Relaxed structures: Pmn21 Cu2CdSiS4(010) on Fm-3m NaI(110)

3 cells of Cu2CdSiS4(010) on 5 of NaI(110), with [001] along [001]; the film is strained by +2.5% and −0.8% in the plane and −0.5% along its normal. The learned potential PET-MAD placed the film on the substrate, for up to three pairs of terminations. DFT then relaxed up to 6 Å on each side of the interface, with the rest of the substrate held and the rest of the film rigid, and the same atoms of each slab alone.

The interface (24 Cd, 48 Cu, 40 I, 40 Na, 96 S and 24 Si atoms), relaxed in r2SCAN+rVV10:
272
Lattice="0 6.3809 0 -22.5599 0 0 0 0 56" pbc="T T F"
I -20.302 0.002 7.154
I -15.79 0.002 7.154
I -11.278 0.002 7.154
I -6.766 0.002 7.154
I -2.254 0.002 7.154
Na -20.306 3.196 7.414
Na -15.795 3.196 7.414
Na -11.283 3.196 7.414
Na -6.771 3.196 7.414
Na -2.259 3.196 7.414
Na -22.555 0.003 9.345
Na -18.043 0.003 9.345
Na -13.531 0.003 9.345
Na -9.019 0.003 9.345
Na -4.507 0.003 9.345
I -18.049 3.192 9.476
I -13.537 3.192 9.476
I -9.025 3.192 9.476
I -4.513 3.192 9.476
I -0.001 3.192 9.476
I -20.304 0 11.697
I -15.792 0 11.697
I -11.28 0 11.697
I -6.768 0 11.697
I -2.256 0 11.697
Na -20.304 3.19 11.697
Na -15.792 3.19 11.697
Na -11.28 3.19 11.697
Na -6.768 3.19 11.697
Na -2.256 3.19 11.697
Na -18.048 0 13.953
Na -13.536 0 13.953
Na -9.024 0 13.953
Na -4.512 0 13.953
Na 0 0 13.953
I -18.048 3.19 13.953
I -13.536 3.19 13.953
I -9.024 3.19 13.953
I -4.512 3.19 13.953
I 0 3.19 13.953
I -20.304 0 16.209
I -15.792 0 16.209
I -11.28 0 16.209
I -6.768 0 16.209
I -2.256 0 16.209
Na -20.304 3.19 16.209
Na -15.792 3.19 16.209
Na -11.28 3.19 16.209
Na -6.768 3.19 16.209
Na -2.256 3.19 16.209
I -18.044 3.189 18.409
I -9.039 3.182 18.446
I -4.492 3.181 18.446
Na -22.54 6.379 18.426
Na -13.548 6.378 18.426
Na -9.032 6.372 18.412
Na -4.503 6.371 18.409
I -13.515 3.187 18.484
I -0.017 3.188 18.479
Na -18.043 6.378 18.47
Na -6.758 3.158 20.65
I -6.764 6.355 20.621
I -20.332 0 20.703
I -15.743 0 20.709
Na -20.315 3.187 20.713
Na -15.774 3.188 20.725
I -11.286 6.368 20.665
I -2.245 6.371 20.658
Na -11.252 3.173 20.796
Na -2.27 3.175 20.793
I -18.052 3.211 22.735
Na -9.033 6.328 22.731
Na -4.497 6.34 22.723
Na -13.49 6.373 22.844
Na -0.032 6.368 22.818
Na -18.027 0.04 22.893
I -8.874 3.174 22.898
I -4.63 3.185 22.906
I -13.455 3.205 23.076
I -0.047 3.204 23.054
S -16.273 0.264 25.339
S -12.154 0.299 25.342
S -19.667 0.262 25.352
S -8.746 0.28 25.44
S -4.636 0.283 25.444
S -1.228 0.297 25.36
Cu -12.373 2.542 25.541
Cu -1.02 2.544 25.548
Cu -8.662 2.555 25.597
Cu -4.739 2.557 25.598
Cu -19.761 2.42 25.918
Cu -16.167 2.413 25.927
S -10.537 3.704 26.186
S -2.861 3.7 26.183
S -17.963 3.707 26.266
Si -2.91 5.846 26.388
Si -17.967 5.867 26.406
Si -10.475 5.851 26.384
S -6.699 3.215 26.576
Cd -21.748 5.804 26.611
Cd -14.191 5.813 26.607
Cd -6.691 5.754 26.637
S -21.71 3.253 26.666
S -14.227 3.262 26.677
S -10.475 0.036 28.456
S -2.908 0.032 28.46
S -17.966 0.051 28.473
Cd -10.447 2.583 28.466
Cd -2.934 2.579 28.464
Cd -17.968 2.596 28.573
Si -21.73 2.664 28.727
Si -14.205 2.667 28.734
Si -6.692 2.652 28.663
S -21.721 0.52 28.895
S -14.211 0.522 28.894
S -6.69 0.514 28.901
Cu -19.843 5.787 29.627
Cu -16.087 5.783 29.619
Cu -12.337 5.777 29.629
Cu -8.584 5.777 29.602
Cu -4.797 5.78 29.614
Cu -1.037 5.771 29.619
S -20.04 3.505 29.741
S -15.897 3.504 29.744
S -12.499 3.489 29.722
S -8.385 3.485 29.687
S -4.997 3.485 29.686
S -0.877 3.484 29.715
S -16.277 0.297 31.746
S -8.757 0.297 31.746
S -1.237 0.297 31.746
S -19.664 0.303 31.754
S -12.144 0.303 31.754
S -4.624 0.303 31.754
Cu -16.083 2.591 31.845
Cu -8.563 2.591 31.845
Cu -1.043 2.591 31.845
Cu -19.862 2.603 31.851
Cu -12.342 2.603 31.851
Cu -4.822 2.603 31.851
S -17.966 3.699 32.581
S -10.446 3.699 32.581
S -2.926 3.699 32.581
Si -17.968 5.843 32.765
Si -10.448 5.843 32.765
Si -2.928 5.843 32.765
S -21.731 3.238 33.019
S -14.211 3.238 33.019
S -6.691 3.238 33.019
Cd -21.738 5.799 32.974
Cd -14.218 5.799 32.974
Cd -6.698 5.799 32.974
S -17.974 0.048 34.827
S -10.454 0.048 34.827
S -2.934 0.048 34.827
Cd -17.978 2.609 34.879
Cd -10.458 2.609 34.879
Cd -2.938 2.609 34.879
Si -21.729 2.657 35.081
Si -14.209 2.657 35.081
Si -6.689 2.657 35.081
S -21.729 0.513 35.269
S -14.209 0.513 35.269
S -6.689 0.513 35.269
Cu -19.846 5.787 36.004
Cu -16.106 5.79 35.992
Cu -12.326 5.787 36.004
Cu -8.586 5.79 35.992
Cu -4.806 5.787 36.004
Cu -1.066 5.79 35.992
S -20.038 3.493 36.1
S -15.903 3.493 36.094
S -12.519 3.493 36.1
S -8.383 3.493 36.094
S -4.998 3.493 36.1
S -0.863 3.493 36.094
S -19.664 0.303 38.136
S -16.277 0.297 38.127
S -12.144 0.303 38.136
S -8.757 0.297 38.127
S -4.624 0.303 38.136
S -1.237 0.297 38.127
Cu -19.862 2.603 38.233
Cu -16.083 2.591 38.226
Cu -12.342 2.603 38.233
Cu -8.563 2.591 38.226
Cu -4.822 2.603 38.233
Cu -1.043 2.591 38.226
S -17.966 3.699 38.963
S -10.446 3.699 38.963
S -2.926 3.699 38.963
Si -17.968 5.843 39.147
Si -10.448 5.843 39.147
Si -2.928 5.843 39.147
S -21.731 3.238 39.4
S -14.211 3.238 39.4
S -6.691 3.238 39.4
Cd -21.738 5.799 39.355
Cd -14.218 5.799 39.355
Cd -6.698 5.799 39.355
S -17.974 0.048 41.208
S -10.454 0.048 41.208
S -2.934 0.048 41.208
Cd -17.978 2.609 41.26
Cd -10.458 2.609 41.26
Cd -2.938 2.609 41.26
Si -21.729 2.657 41.462
Si -14.209 2.657 41.462
Si -6.689 2.657 41.462
S -21.729 0.513 41.65
S -14.209 0.513 41.65
S -6.689 0.513 41.65
Cu -19.846 5.787 42.385
Cu -16.106 5.79 42.373
Cu -12.326 5.787 42.385
Cu -8.586 5.79 42.373
Cu -4.806 5.787 42.385
Cu -1.066 5.79 42.373
S -20.038 3.493 42.481
S -15.903 3.493 42.475
S -12.519 3.493 42.481
S -8.383 3.493 42.475
S -4.998 3.493 42.481
S -0.863 3.493 42.475
S -19.685 0.301 44.505
S -16.256 0.303 44.501
S -12.165 0.301 44.505
S -8.736 0.303 44.501
S -4.645 0.301 44.505
S -1.216 0.303 44.501
Cu -19.859 2.593 44.611
Cu -16.068 2.597 44.607
Cu -12.339 2.593 44.611
Cu -8.548 2.597 44.607
Cu -4.819 2.593 44.611
Cu -1.028 2.597 44.607
S -17.967 3.704 45.296
S -10.447 3.704 45.296
S -2.927 3.704 45.296
Si -17.968 5.843 45.48
Si -10.448 5.843 45.48
Si -2.928 5.843 45.48
S -21.726 3.209 45.775
S -14.206 3.209 45.775
S -6.686 3.209 45.775
Cd -21.733 5.778 45.783
Cd -14.213 5.778 45.783
Cd -6.693 5.778 45.783
S -17.971 0.084 47.535
S -10.451 0.084 47.535
S -2.931 0.084 47.535
Cd -17.963 2.674 47.638
Cd -10.444 2.674 47.638
Cd -2.924 2.674 47.638
Si -21.727 2.682 47.878
Si -14.207 2.682 47.878
Si -6.687 2.682 47.878
S -21.731 0.522 48.172
S -14.211 0.522 48.172
S -6.691 0.522 48.172
Cu -19.93 5.579 48.177
Cu -16.012 5.578 48.177
Cu -12.41 5.579 48.177
Cu -8.492 5.578 48.177
Cu -4.891 5.579 48.177
Cu -0.972 5.578 48.177
S -20.027 3.477 48.876
S -15.905 3.479 48.876
S -12.507 3.477 48.876
S -8.385 3.479 48.876
S -4.987 3.477 48.876
S -0.865 3.479 48.876

The strained slab of Pmn21 Cu2CdSiS4(010) alone (24 Cd, 48 Cu, 96 S and 24 Si atoms), relaxed in r2SCAN+rVV10:
192
Lattice="0 6.3809 0 -22.5599 0 0 0 0 38.4" pbc="T T F"
S -19.67 0.291 7.434
S -16.262 0.291 7.435
S -12.15 0.291 7.434
S -8.742 0.291 7.435
S -4.63 0.291 7.434
S -1.222 0.291 7.435
Cu -19.763 2.407 8.11
Cu -16.171 2.407 8.111
Cu -12.243 2.406 8.11
Cu -8.65 2.407 8.111
Cu -4.723 2.407 8.11
Cu -1.131 2.407 8.111
S -17.967 3.717 8.149
S -10.447 3.717 8.15
S -2.927 3.717 8.149
Si -17.966 5.89 8.439
Si -10.446 5.89 8.439
Si -2.926 5.89 8.439
Cd -21.725 5.856 8.674
Cd -14.205 5.856 8.674
Cd -6.685 5.856 8.674
S -21.726 3.279 8.76
S -14.206 3.279 8.76
S -6.686 3.279 8.76
S -17.967 0.015 10.538
S -10.447 0.015 10.538
S -2.927 0.015 10.538
Cd -17.967 2.579 10.522
Cd -10.447 2.579 10.522
Cd -2.927 2.579 10.522
Si -21.725 2.66 10.823
Si -14.206 2.66 10.823
Si -6.686 2.66 10.824
S -21.725 0.52 10.998
S -14.205 0.52 10.997
S -6.685 0.52 10.998
Cu -19.837 5.782 11.712
Cu -16.092 5.778 11.702
Cu -12.318 5.782 11.712
Cu -8.572 5.778 11.702
Cu -4.798 5.782 11.712
Cu -1.052 5.778 11.702
S -20.01 3.489 11.802
S -15.922 3.487 11.801
S -12.49 3.489 11.802
S -8.402 3.487 11.801
S -4.97 3.489 11.802
S -0.882 3.487 11.801
S -19.662 0.306 13.841
S -16.275 0.3 13.832
S -12.142 0.306 13.841
S -8.755 0.3 13.832
S -4.622 0.306 13.841
S -1.235 0.3 13.832
Cu -19.859 2.606 13.938
Cu -16.081 2.594 13.931
Cu -12.339 2.606 13.938
Cu -8.561 2.594 13.931
Cu -4.819 2.606 13.938
Cu -1.041 2.594 13.931
S -17.964 3.702 14.668
S -10.444 3.702 14.668
S -2.924 3.702 14.668
Si -17.965 5.846 14.852
Si -10.445 5.846 14.852
Si -2.925 5.846 14.852
S -21.729 3.241 15.105
S -14.209 3.241 15.105
S -6.689 3.241 15.105
Cd -21.736 5.802 15.06
Cd -14.216 5.802 15.06
Cd -6.696 5.802 15.06
S -17.972 0.051 16.913
S -10.452 0.051 16.913
S -2.932 0.051 16.913
Cd -17.975 2.612 16.965
Cd -10.456 2.612 16.965
Cd -2.936 2.612 16.965
Si -21.726 2.66 17.167
Si -14.206 2.66 17.167
Si -6.686 2.66 17.167
S -21.727 0.516 17.355
S -14.207 0.516 17.355
S -6.687 0.516 17.355
Cu -19.844 5.79 18.09
Cu -16.104 5.793 18.078
Cu -12.324 5.79 18.09
Cu -8.584 5.793 18.078
Cu -4.804 5.79 18.09
Cu -1.064 5.793 18.078
S -20.036 3.495 18.187
S -15.901 3.496 18.181
S -12.516 3.495 18.187
S -8.381 3.496 18.181
S -4.996 3.495 18.187
S -0.861 3.496 18.181
S -19.662 0.306 20.223
S -16.275 0.3 20.214
S -12.142 0.306 20.223
S -8.755 0.3 20.214
S -4.622 0.306 20.223
S -1.235 0.3 20.214
Cu -19.859 2.606 20.32
Cu -16.081 2.594 20.313
Cu -12.339 2.606 20.32
Cu -8.561 2.594 20.313
Cu -4.819 2.606 20.32
Cu -1.041 2.594 20.313
S -17.964 3.702 21.05
S -10.444 3.702 21.05
S -2.924 3.702 21.05
Si -17.965 5.846 21.233
Si -10.445 5.846 21.233
Si -2.925 5.846 21.233
Cd -21.736 5.802 21.442
Cd -14.216 5.802 21.442
Cd -6.696 5.802 21.442
S -21.729 3.241 21.487
S -14.209 3.241 21.487
S -6.689 3.241 21.487
S -17.972 0.051 23.295
S -10.452 0.051 23.295
S -2.932 0.051 23.295
Cd -17.975 2.612 23.347
Cd -10.456 2.612 23.347
Cd -2.936 2.612 23.347
Si -21.726 2.66 23.549
Si -14.206 2.66 23.549
Si -6.686 2.66 23.549
S -21.727 0.516 23.737
S -14.207 0.516 23.737
S -6.687 0.516 23.737
Cu -19.844 5.79 24.472
Cu -16.104 5.793 24.46
Cu -12.324 5.79 24.472
Cu -8.584 5.793 24.46
Cu -4.804 5.79 24.472
Cu -1.064 5.793 24.46
S -20.036 3.495 24.568
S -15.901 3.496 24.562
S -12.516 3.495 24.568
S -8.381 3.496 24.562
S -4.996 3.495 24.568
S -0.861 3.496 24.562
S -19.683 0.304 26.592
S -16.254 0.306 26.588
S -12.163 0.304 26.592
S -8.734 0.306 26.588
S -4.643 0.304 26.592
S -1.214 0.306 26.588
Cu -19.857 2.596 26.698
Cu -16.066 2.6 26.694
Cu -12.337 2.596 26.698
Cu -8.546 2.6 26.694
Cu -4.817 2.596 26.698
Cu -1.026 2.6 26.694
S -17.965 3.707 27.383
S -10.444 3.707 27.383
S -2.925 3.707 27.383
Si -17.966 5.846 27.567
Si -10.446 5.846 27.567
Si -2.926 5.846 27.567
S -21.724 3.212 27.862
S -14.204 3.212 27.862
S -6.684 3.212 27.862
Cd -21.731 5.781 27.869
Cd -14.211 5.781 27.869
Cd -6.691 5.781 27.869
S -17.968 0.087 29.622
S -10.448 0.087 29.622
S -2.929 0.087 29.622
Cd -17.961 2.676 29.725
Cd -10.441 2.676 29.725
Cd -2.921 2.676 29.725
Si -21.724 2.685 29.965
Si -14.205 2.685 29.965
Si -6.684 2.685 29.965
S -21.728 0.525 30.259
S -14.209 0.525 30.259
S -6.689 0.525 30.259
Cu -19.928 5.582 30.264
Cu -16.01 5.581 30.263
Cu -12.408 5.582 30.264
Cu -8.49 5.581 30.263
Cu -4.888 5.582 30.264
Cu -0.97 5.581 30.263
S -20.025 3.48 30.962
S -15.903 3.482 30.963
S -12.505 3.48 30.962
S -8.383 3.482 30.963
S -4.985 3.48 30.962
S -0.863 3.482 30.963
